Relaxed structures from a DFT study of one Pd atom on free-standing monolayer 1H-MoS2 with one S vacancy in the upper face, at 4% biaxial tension

They can include metastable forms and reference structures, such as a clean host or a free molecule. Learned potentials proposed many of the starting structures, and made any amorphous part.

A slab (Mo27PdS53), relaxed in r2SCAN+rVV10:
81
Lattice="14.8468 8.5718 0 -14.8468 8.5718 0 0 0 17" pbc="T T F"
S -1.666 2.884 6.841
S 1.664 2.884 6.841
S -11.537 8.606 6.841
S 11.535 8.606 6.841
S -1.647 14.294 6.842
S 1.645 14.294 6.842
S -0.001 0.023 6.905
S -4.954 2.882 6.879
S 4.952 2.882 6.879
S -9.9 5.738 6.873
S -6.6 5.738 6.879
S -3.303 5.739 6.877
S -0.001 5.737 6.873
S 3.301 5.739 6.877
S 6.598 5.738 6.879
S 9.897 5.738 6.873
S -8.246 8.596 6.877
S -4.95 8.595 6.882
S -1.651 8.594 6.879
S 1.649 8.594 6.879
S 4.948 8.595 6.882
S 8.244 8.596 6.877
S -3.3 11.449 6.877
S -0.001 11.448 6.88
S 3.298 11.449 6.877
S -6.599 11.452 6.879
S 6.597 11.452 6.879
Mo -1.678 0.991 8.351
Mo 1.676 0.991 8.351
Mo -6.602 3.834 8.398
Mo -3.299 3.832 8.392
Mo -0.001 3.812 8.373
Mo 3.297 3.832 8.392
Mo 6.6 3.834 8.398
Mo -11.567 6.7 8.373
Mo -8.252 6.692 8.394
Mo -4.95 6.689 8.399
Mo -1.652 6.687 8.394
Mo 1.65 6.687 8.394
Mo 4.948 6.689 8.399
Mo 8.249 6.692 8.394
Mo 11.565 6.7 8.373
Mo -9.9 9.547 8.392
Mo -6.6 9.548 8.399
Mo -3.3 9.548 8.399
Mo -0.001 9.545 8.398
Mo 3.297 9.548 8.399
Mo 6.598 9.548 8.399
Mo 9.898 9.547 8.392
Mo -4.947 12.405 8.394
Mo -1.65 12.406 8.393
Mo 1.648 12.406 8.393
Mo 4.945 12.405 8.394
Mo -0.001 15.23 8.352
S -1.628 2.843 9.891
S 1.626 2.843 9.891
S -4.949 2.879 9.911
S 4.947 2.88 9.911
S -9.916 5.747 9.901
S -6.604 5.739 9.916
S -3.297 5.733 9.914
S -0.001 5.718 9.9
S 3.295 5.733 9.914
S 6.602 5.739 9.916
S 9.913 5.747 9.901
S -11.592 8.594 9.891
S -8.255 8.594 9.914
S -4.95 8.595 9.917
S -1.65 8.59 9.916
S 1.648 8.59 9.916
S 4.948 8.595 9.917
S 8.252 8.594 9.914
S 11.59 8.594 9.891
S -6.596 11.455 9.916
S -3.298 11.457 9.915
S -0.001 11.453 9.912
S 3.296 11.457 9.915
S 6.594 11.455 9.916
S -1.63 14.348 9.891
S 1.628 14.348 9.891
Pd -0.001 0.023 10.159

A slab (Mo27PdS53), relaxed in r2SCAN+rVV10:
81
Lattice="14.8468 8.5718 0 -14.8468 8.5718 0 0 0 17" pbc="T T F"
Pd 0 15.172 6.324
S -1.761 14.231 7.51
S 1.761 14.231 7.51
S 0 0.073 7.592
S -1.676 2.85 7.59
S 1.676 2.85 7.59
S -4.955 2.868 7.637
S 4.955 2.868 7.637
S -9.87 5.722 7.619
S -6.592 5.72 7.639
S -3.303 5.714 7.633
S 0 5.707 7.622
S 3.303 5.714 7.633
S 6.592 5.72 7.639
S 9.87 5.722 7.619
S -11.537 8.61 7.59
S -8.242 8.582 7.636
S -4.952 8.571 7.639
S -1.654 8.568 7.628
S 1.654 8.568 7.628
S 4.952 8.571 7.639
S 8.242 8.582 7.636
S 11.537 8.61 7.59
S -6.603 11.433 7.637
S -3.317 11.416 7.621
S 0 11.424 7.612
S 3.317 11.416 7.621
S 6.603 11.433 7.637
Mo 0 15.242 9
Mo -1.65 0.959 9.093
Mo 1.649 0.96 9.093
Mo -3.297 3.807 9.148
Mo 0 3.774 9.113
Mo 3.296 3.807 9.148
Mo -11.54 6.701 9.101
Mo -1.649 6.66 9.144
Mo 1.649 6.66 9.144
Mo 11.54 6.701 9.101
Mo -9.9 9.536 9.146
Mo 0 9.525 9.137
Mo 9.9 9.536 9.146
Mo -4.95 12.389 9.144
Mo -1.655 12.378 9.118
Mo 1.655 12.378 9.118
Mo 4.949 12.389 9.144
Mo -6.598 3.817 9.158
Mo 6.598 3.817 9.158
Mo -8.243 6.676 9.151
Mo -4.945 6.668 9.158
Mo 4.945 6.668 9.158
Mo 8.242 6.676 9.151
Mo -6.599 9.53 9.158
Mo -3.301 9.525 9.15
Mo 3.301 9.525 9.15
Mo 6.599 9.53 9.158
S -1.616 2.806 10.637
S 1.616 2.807 10.637
S -9.917 5.737 10.649
S 0 5.682 10.647
S 9.917 5.737 10.649
S -11.604 8.574 10.633
S 11.604 8.574 10.633
S 0 11.445 10.641
S -1.605 14.364 10.56
S 1.604 14.364 10.561
S -4.944 2.861 10.672
S 4.944 2.861 10.672
S -6.599 5.722 10.677
S -3.289 5.71 10.67
S 3.288 5.71 10.67
S 6.598 5.722 10.677
S -8.255 8.579 10.672
S -4.946 8.576 10.675
S -1.644 8.571 10.661
S 1.644 8.571 10.661
S 4.946 8.576 10.675
S 8.255 8.579 10.672
S -6.593 11.439 10.672
S -3.292 11.443 10.658
S 3.291 11.443 10.658
S 6.592 11.439 10.672

A slab (Mo27PdS53), relaxed in r2SCAN+rVV10:
81
Lattice="14.8468 8.5718 0 -14.8468 8.5718 0 0 0 17" pbc="T T F"
Pd -0.001 1.99 6.389
S -1.823 2.875 7.431
S 1.821 2.875 7.431
S -0.001 5.731 7.49
S -11.525 8.578 7.482
S 11.523 8.577 7.482
S -1.632 14.25 7.518
S 1.63 14.251 7.518
S -0.002 17.038 7.489
S -6.615 5.721 7.573
S -3.34 5.727 7.554
S 3.338 5.727 7.554
S 6.613 5.721 7.573
S -8.245 8.578 7.564
S -4.959 8.577 7.571
S -1.658 8.574 7.551
S 1.656 8.574 7.551
S 4.957 8.578 7.572
S 8.243 8.578 7.564
S -9.854 11.443 7.565
S -6.587 11.432 7.572
S -3.298 11.421 7.564
S -0.001 11.416 7.561
S 3.296 11.421 7.564
S 6.585 11.432 7.572
S 9.852 11.443 7.566
S -4.947 14.284 7.553
S 4.945 14.284 7.553
Mo -0.001 3.773 8.923
Mo -13.189 9.508 8.941
Mo 13.187 9.508 8.942
Mo -1.659 6.655 9.047
Mo 1.657 6.655 9.047
Mo -0.002 15.205 9.029
Mo -3.268 15.251 9.031
Mo 3.266 15.252 9.03
Mo -3.347 3.825 9.078
Mo 3.345 3.825 9.078
Mo -8.265 6.676 9.083
Mo -4.963 6.675 9.089
Mo 4.961 6.676 9.089
Mo 8.263 6.676 9.083
Mo -9.904 9.53 9.065
Mo -6.602 9.529 9.092
Mo -3.3 9.521 9.084
Mo -0.001 9.511 9.073
Mo 3.298 9.521 9.084
Mo 6.6 9.53 9.092
Mo 9.903 9.53 9.065
Mo -8.227 12.387 9.093
Mo -4.936 12.384 9.084
Mo -1.646 12.374 9.076
Mo 1.644 12.374 9.076
Mo 4.934 12.384 9.084
Mo 8.225 12.387 9.093
S -1.602 2.801 10.469
S 1.6 2.8 10.469
S -0.001 5.631 10.508
S -11.645 8.583 10.528
S 11.643 8.582 10.529
S -6.618 5.725 10.608
S -3.297 5.72 10.594
S 3.295 5.72 10.594
S 6.616 5.725 10.608
S 9.938 5.737 10.58
S -1.645 8.544 10.586
S 1.643 8.544 10.586
S -8.271 8.578 10.601
S -4.952 8.577 10.61
S 4.95 8.577 10.61
S 8.269 8.578 10.601
S -9.887 11.427 10.602
S -6.582 11.436 10.611
S -3.291 11.429 10.603
S -0.001 11.417 10.595
S 3.289 11.429 10.603
S 6.58 11.436 10.611
S 9.885 11.427 10.602
S -1.629 14.33 10.563
S 1.626 14.331 10.563
S 4.906 14.309 10.58

A slab (Mo27PdS53), relaxed in r2SCAN+rVV10:
81
Lattice="14.8468 8.5718 0 -14.8468 8.5718 0 0 0 17" pbc="T T F"
Pd 0.023 1.789 6.459
S -1.792 3 7.321
S 1.818 2.959 7.336
S 0.003 5.76 7.421
S 11.459 8.535 7.396
S -11.472 8.576 7.388
S -1.717 14.19 7.435
S 1.705 14.191 7.408
S -9.886 5.709 7.473
S -6.612 5.725 7.484
S 3.342 5.75 7.471
S 6.609 5.719 7.494
S -3.342 5.766 7.463
S -8.229 8.578 7.478
S -4.965 8.582 7.49
S -1.66 8.582 7.471
S 1.66 8.579 7.469
S 4.962 8.573 7.489
S 8.223 8.569 7.477
S -6.596 11.43 7.494
S -3.326 11.398 7.482
S -0.001 11.404 7.481
S 3.325 11.396 7.472
S 6.592 11.429 7.484
S -9.847 11.453 7.487
S 9.852 11.452 7.474
S -4.972 14.268 7.486
S -0.02 17.015 7.691
Mo 1.745 1.009 8.824
Mo -1.771 1.054 8.805
Mo 0.006 3.82 8.866
Mo 0.015 14.991 8.916
Mo -6.619 3.821 9.001
Mo -3.344 3.868 8.979
Mo 3.35 3.854 8.996
Mo -11.559 6.674 8.951
Mo -8.252 6.677 8.998
Mo -4.968 6.685 9.005
Mo -1.662 6.676 8.968
Mo 1.663 6.674 8.971
Mo 4.963 6.679 9.011
Mo 8.245 6.672 9.007
Mo -9.879 9.53 8.982
Mo -6.603 9.53 9.015
Mo -3.309 9.514 9.007
Mo 0.002 9.508 8.991
Mo 3.309 9.514 9.003
Mo 6.598 9.529 9.009
Mo 9.875 9.526 8.973
Mo -1.68 12.34 8.995
Mo 1.685 12.346 8.985
Mo -8.228 12.39 9.016
Mo -4.955 12.369 9.011
Mo 4.947 12.374 8.997
Mo -3.307 15.22 8.974
S 1.626 2.837 10.391
S -1.63 2.861 10.397
S 0.002 5.672 10.44
S -11.615 8.602 10.439
S 11.605 8.607 10.432
S -4.956 2.863 10.499
S -9.923 5.734 10.492
S -6.614 5.723 10.525
S -3.306 5.739 10.511
S 3.301 5.735 10.518
S 6.608 5.725 10.536
S 9.905 5.721 10.512
S -8.261 8.575 10.523
S -4.958 8.575 10.533
S -1.645 8.554 10.51
S 1.648 8.555 10.51
S 4.956 8.576 10.531
S 8.258 8.582 10.52
S -9.885 11.431 10.517
S -6.594 11.43 10.541
S -3.31 11.407 10.531
S 0.006 11.412 10.502
S 3.312 11.411 10.522
S 6.591 11.437 10.526
S -1.66 14.261 10.495
S 1.668 14.267 10.494

A slab (Mo27PdS53), relaxed in r2SCAN+rVV10:
81
Lattice="14.8468 8.5718 0 -14.8468 8.5718 0 0 0 17" pbc="T T F"
S 1.765 3.4 6.84
S -1.67 2.894 6.892
S 11.285 8.455 6.882
S -1.826 14.09 6.946
S -0.399 16.758 6.867
S -6.524 5.633 7.041
S -3.285 5.715 7.028
S -0.025 5.94 6.996
S 3.316 6.017 7.004
S -11.295 8.445 6.954
S -8.041 8.421 6.984
S 8.154 8.521 7.041
S 9.891 11.382 7.016
S -5.072 14.201 7.031
S 1.67 14.243 6.988
S 5.043 14.202 7.029
S 6.529 5.676 7.068
S -4.912 8.53 7.066
S -1.673 8.63 7.059
S 4.942 8.649 7.073
S 1.625 8.702 7.062
S -10.045 11.315 7.086
S -6.671 11.38 7.066
S -3.385 11.373 7.06
S -0.037 11.445 7.06
S 3.303 11.446 7.054
S 6.619 11.401 7.051
Pd 0.546 1.55 7.406
Mo 12.92 9.356 8.289
Mo 2.902 1.697 8.429
Mo -0.016 4.035 8.434
Mo -0.195 15.011 8.391
Mo -3.283 3.771 8.5
Mo -9.602 9.256 8.542
Mo 9.827 9.451 8.524
Mo 3.382 15.146 8.505
Mo -3.407 15.165 8.501
Mo 3.281 4.223 8.55
Mo -8.142 6.577 8.566
Mo -4.911 6.614 8.571
Mo 8.175 6.623 8.569
Mo -1.665 6.729 8.561
Mo 1.634 6.829 8.574
Mo 4.944 6.766 8.597
Mo -6.557 9.457 8.586
Mo -3.318 9.511 8.596
Mo 6.591 9.533 8.589
Mo -0.034 9.583 8.59
Mo 3.286 9.591 8.596
Mo -8.321 12.332 8.575
Mo -5.028 12.326 8.578
Mo -1.75 12.335 8.572
Mo 8.285 12.324 8.561
Mo 1.641 12.392 8.557
Mo 4.983 12.352 8.573
S -1.587 2.708 9.871
S 1.662 3.111 9.973
S -11.433 8.51 10
S 11.508 8.496 9.996
S -10.05 11.314 10.001
S 9.95 11.365 10.042
S -1.757 14.266 10.045
S 1.559 14.359 9.988
S -6.525 5.625 10.096
S -3.263 5.648 10.062
S 6.55 5.669 10.098
S -0.027 5.807 10.066
S -4.918 8.512 10.111
S 8.22 8.531 10.09
S -1.667 8.599 10.113
S 4.947 8.649 10.124
S 1.617 8.683 10.119
S -6.675 11.39 10.098
S -3.374 11.404 10.114
S 6.632 11.419 10.104
S -0.033 11.48 10.091
S 3.292 11.482 10.101
S -5.014 14.246 10.07
S 4.993 14.241 10.072
S 3.283 5.956 10.159
S -8.086 8.42 10.155

A slab (Mo27PdS53), relaxed in r2SCAN+rVV10:
81
Lattice="14.8468 8.5718 0 -14.8468 8.5718 0 0 0 17" pbc="T T F"
S -1.712 2.911 6.94
S 1.616 3.094 6.941
S 3.256 5.929 6.919
S -11.366 8.435 6.941
S -8.09 8.438 6.919
S 11.485 8.566 6.942
S -1.691 14.246 6.942
S 1.659 14.216 6.94
S 4.745 2.746 7.032
S -6.559 5.64 6.977
S -3.325 5.722 6.977
S 6.54 5.665 6.994
S 9.859 5.699 6.99
S -0.063 5.815 6.97
S 8.208 8.524 6.98
S -4.937 8.559 6.988
S -1.69 8.613 6.976
S 4.938 8.599 6.989
S 1.599 8.653 6.977
S -6.677 11.414 6.994
S -3.366 11.429 6.98
S -0.055 11.444 6.982
S 3.287 11.413 6.977
S 6.609 11.384 6.976
S 9.877 11.385 6.982
S 4.999 14.192 6.97
S 0.087 0.057 7.388
Mo 13.059 9.588 8.437
Mo -0.019 15.098 8.438
Mo 2.849 1.652 8.466
Mo -3.335 3.811 8.495
Mo 6.498 3.759 8.5
Mo -0.122 3.909 8.462
Mo 3.175 4.173 8.49
Mo -8.182 6.579 8.499
Mo -4.95 6.643 8.505
Mo 8.197 6.634 8.504
Mo -1.696 6.723 8.497
Mo 4.916 6.709 8.507
Mo 11.533 6.666 8.493
Mo 1.6 6.779 8.499
Mo -9.652 9.245 8.49
Mo -6.584 9.485 8.507
Mo -3.323 9.539 8.507
Mo 3.272 9.546 8.505
Mo 6.593 9.507 8.507
Mo 9.854 9.474 8.497
Mo -0.051 9.565 8.502
Mo 4.968 12.324 8.498
Mo 8.252 12.328 8.502
Mo -5.009 12.364 8.504
Mo -1.721 12.38 8.497
Mo 1.627 12.36 8.495
Mo 3.319 15.093 8.462
Pd 0.724 0.426 9.525
S 4.713 2.728 9.935
S -1.692 2.859 10.002
S 1.577 3.029 10.028
S -6.564 5.64 10.029
S -3.315 5.716 10.019
S 6.539 5.66 10.016
S 9.871 5.706 10.009
S -0.064 5.784 10.005
S -11.442 8.433 10.028
S 8.219 8.527 10.03
S -4.938 8.556 10.026
S -1.685 8.607 10.03
S 1.597 8.649 10.029
S 4.935 8.6 10.026
S 11.543 8.562 10.007
S -6.681 11.415 10.016
S -3.358 11.436 10.03
S 3.287 11.425 10.02
S 6.605 11.391 10.03
S 9.887 11.381 10.015
S -0.053 11.454 10.015
S 4.971 14.207 10.005
S -1.667 14.298 10.007
S 1.625 14.259 10.002
S 3.242 5.918 10.081
S -8.106 8.431 10.081

A slab (Mo27PdS53), relaxed in r2SCAN+rVV10:
81
Lattice="14.8468 8.5718 0 -14.8468 8.5718 0 0 0 17" pbc="T T F"
S 14.234 8.221 6.653
S 11.278 8.488 7.007
S -1.86 14.1 7.007
S -1.612 2.879 7.084
S 9.744 5.629 7.135
S 9.897 11.395 7.149
S -0.033 11.45 7.149
S 1.685 14.312 7.084
S 1.689 3.058 7.216
S -6.528 5.646 7.188
S -9.835 5.691 7.211
S -3.27 5.689 7.175
S 6.511 5.664 7.224
S 0.008 5.786 7.211
S 3.277 5.948 7.17
S -8.06 8.441 7.17
S -11.357 8.51 7.216
S -4.909 8.522 7.204
S 8.146 8.535 7.167
S -1.653 8.585 7.184
S 4.923 8.637 7.204
S 1.623 8.673 7.188
S -6.689 11.383 7.224
S -3.385 11.364 7.167
S 6.606 11.425 7.184
S 3.289 11.472 7.175
S 4.781 2.764 7.361
Pd 1.027 0.596 7.937
Mo 13.007 9.363 8.369
Mo -0.236 15.159 8.368
Mo -3.269 3.745 8.649
Mo 11.422 6.598 8.578
Mo 9.824 9.474 8.646
Mo -1.733 12.348 8.646
Mo 1.606 12.445 8.649
Mo 0.003 3.865 8.708
Mo -11.502 6.647 8.707
Mo -8.131 6.588 8.734
Mo -4.898 6.606 8.715
Mo 8.171 6.635 8.698
Mo -1.652 6.687 8.706
Mo 1.637 6.813 8.733
Mo 4.924 6.758 8.744
Mo -6.536 9.463 8.744
Mo -3.296 9.502 8.712
Mo 6.578 9.544 8.712
Mo -0.028 9.586 8.699
Mo 3.269 9.604 8.715
Mo -5.018 12.336 8.698
Mo 8.285 12.332 8.699
Mo 4.962 12.375 8.706
Mo 6.54 3.779 8.77
Mo 3.235 4.228 8.796
Mo -9.571 9.265 8.797
Mo 2.978 1.723 8.879
S -1.6 2.649 10.065
S 11.549 8.494 10.065
S -1.719 14.332 10.064
S 1.491 14.438 10.065
S -6.508 5.618 10.246
S -3.253 5.632 10.209
S 9.849 5.69 10.181
S -0.024 5.773 10.22
S -4.878 8.514 10.247
S 8.219 8.547 10.212
S -1.645 8.592 10.23
S 1.608 8.703 10.246
S 4.932 8.668 10.247
S -3.338 11.421 10.212
S 6.615 11.428 10.23
S 9.944 11.359 10.186
S -0.041 11.509 10.186
S 3.248 11.515 10.209
S 4.985 14.242 10.22
S 4.849 2.804 10.281
S 1.674 3.152 10.345
S 6.561 5.708 10.254
S 3.277 6.002 10.347
S -8.013 8.414 10.347
S -11.284 8.45 10.345
S -6.626 11.405 10.254

A slab (Mo27PdS53), relaxed in r2SCAN+rVV10:
81
Lattice="14.8468 8.5718 0 -14.8468 8.5718 0 0 0 17" pbc="T T F"
Pd 0.008 17.12 6.84
S -1.622 2.797 7.109
S 1.63 2.797 7.111
S -6.6 5.695 7.08
S -3.292 5.688 7.081
S 0.004 5.673 7.097
S 3.299 5.688 7.084
S 6.606 5.694 7.083
S -11.589 8.549 7.111
S -8.252 8.55 7.083
S -1.645 8.546 7.081
S 1.652 8.546 7.081
S 4.952 8.55 7.079
S 8.258 8.549 7.083
S 11.596 8.548 7.11
S -4.946 8.551 7.079
S -9.897 11.407 7.089
S -6.592 11.411 7.083
S -3.294 11.413 7.084
S 0.003 11.41 7.087
S 3.3 11.413 7.082
S 6.598 11.41 7.08
S 9.903 11.406 7.085
S -4.929 14.274 7.099
S -1.625 14.304 7.111
S 1.631 14.305 7.11
S 4.934 14.275 7.097
Mo -3.295 3.787 8.605
Mo 0.003 3.767 8.627
Mo 3.301 3.787 8.608
Mo -8.247 6.648 8.602
Mo -4.946 6.644 8.596
Mo -1.648 6.642 8.602
Mo 1.654 6.642 8.604
Mo 4.952 6.644 8.599
Mo 8.254 6.648 8.604
Mo -9.896 9.502 8.607
Mo -6.597 9.503 8.598
Mo -3.295 9.503 8.598
Mo 0.004 9.5 8.599
Mo 3.302 9.504 8.597
Mo 6.603 9.503 8.597
Mo 9.903 9.502 8.605
Mo 13.175 9.517 8.649
Mo -8.243 12.361 8.601
Mo -4.943 12.36 8.605
Mo -1.646 12.361 8.607
Mo 1.653 12.362 8.606
Mo 4.949 12.361 8.602
Mo 8.249 12.361 8.597
Mo -3.278 15.228 8.628
Mo 3.284 15.228 8.627
Mo -13.167 9.518 8.651
Mo 0.003 15.187 8.651
S -6.595 5.693 10.116
S -3.299 5.695 10.119
S 0.003 5.694 10.124
S 3.305 5.696 10.121
S 6.602 5.694 10.119
S -4.946 8.549 10.114
S -1.647 8.55 10.117
S -8.241 8.551 10.121
S 1.654 8.551 10.118
S 4.953 8.551 10.114
S 8.248 8.553 10.12
S -9.891 11.409 10.121
S -6.595 11.406 10.119
S -3.296 11.403 10.121
S 0.004 11.403 10.12
S 3.304 11.404 10.12
S 6.602 11.407 10.116
S 9.897 11.41 10.118
S -4.947 14.265 10.126
S 4.953 14.264 10.124
S 0.004 17.122 10.099
S -1.662 2.839 10.158
S 1.667 2.84 10.16
S -11.533 8.561 10.16
S 11.54 8.562 10.158
S -1.642 14.249 10.16
S 1.649 14.249 10.159
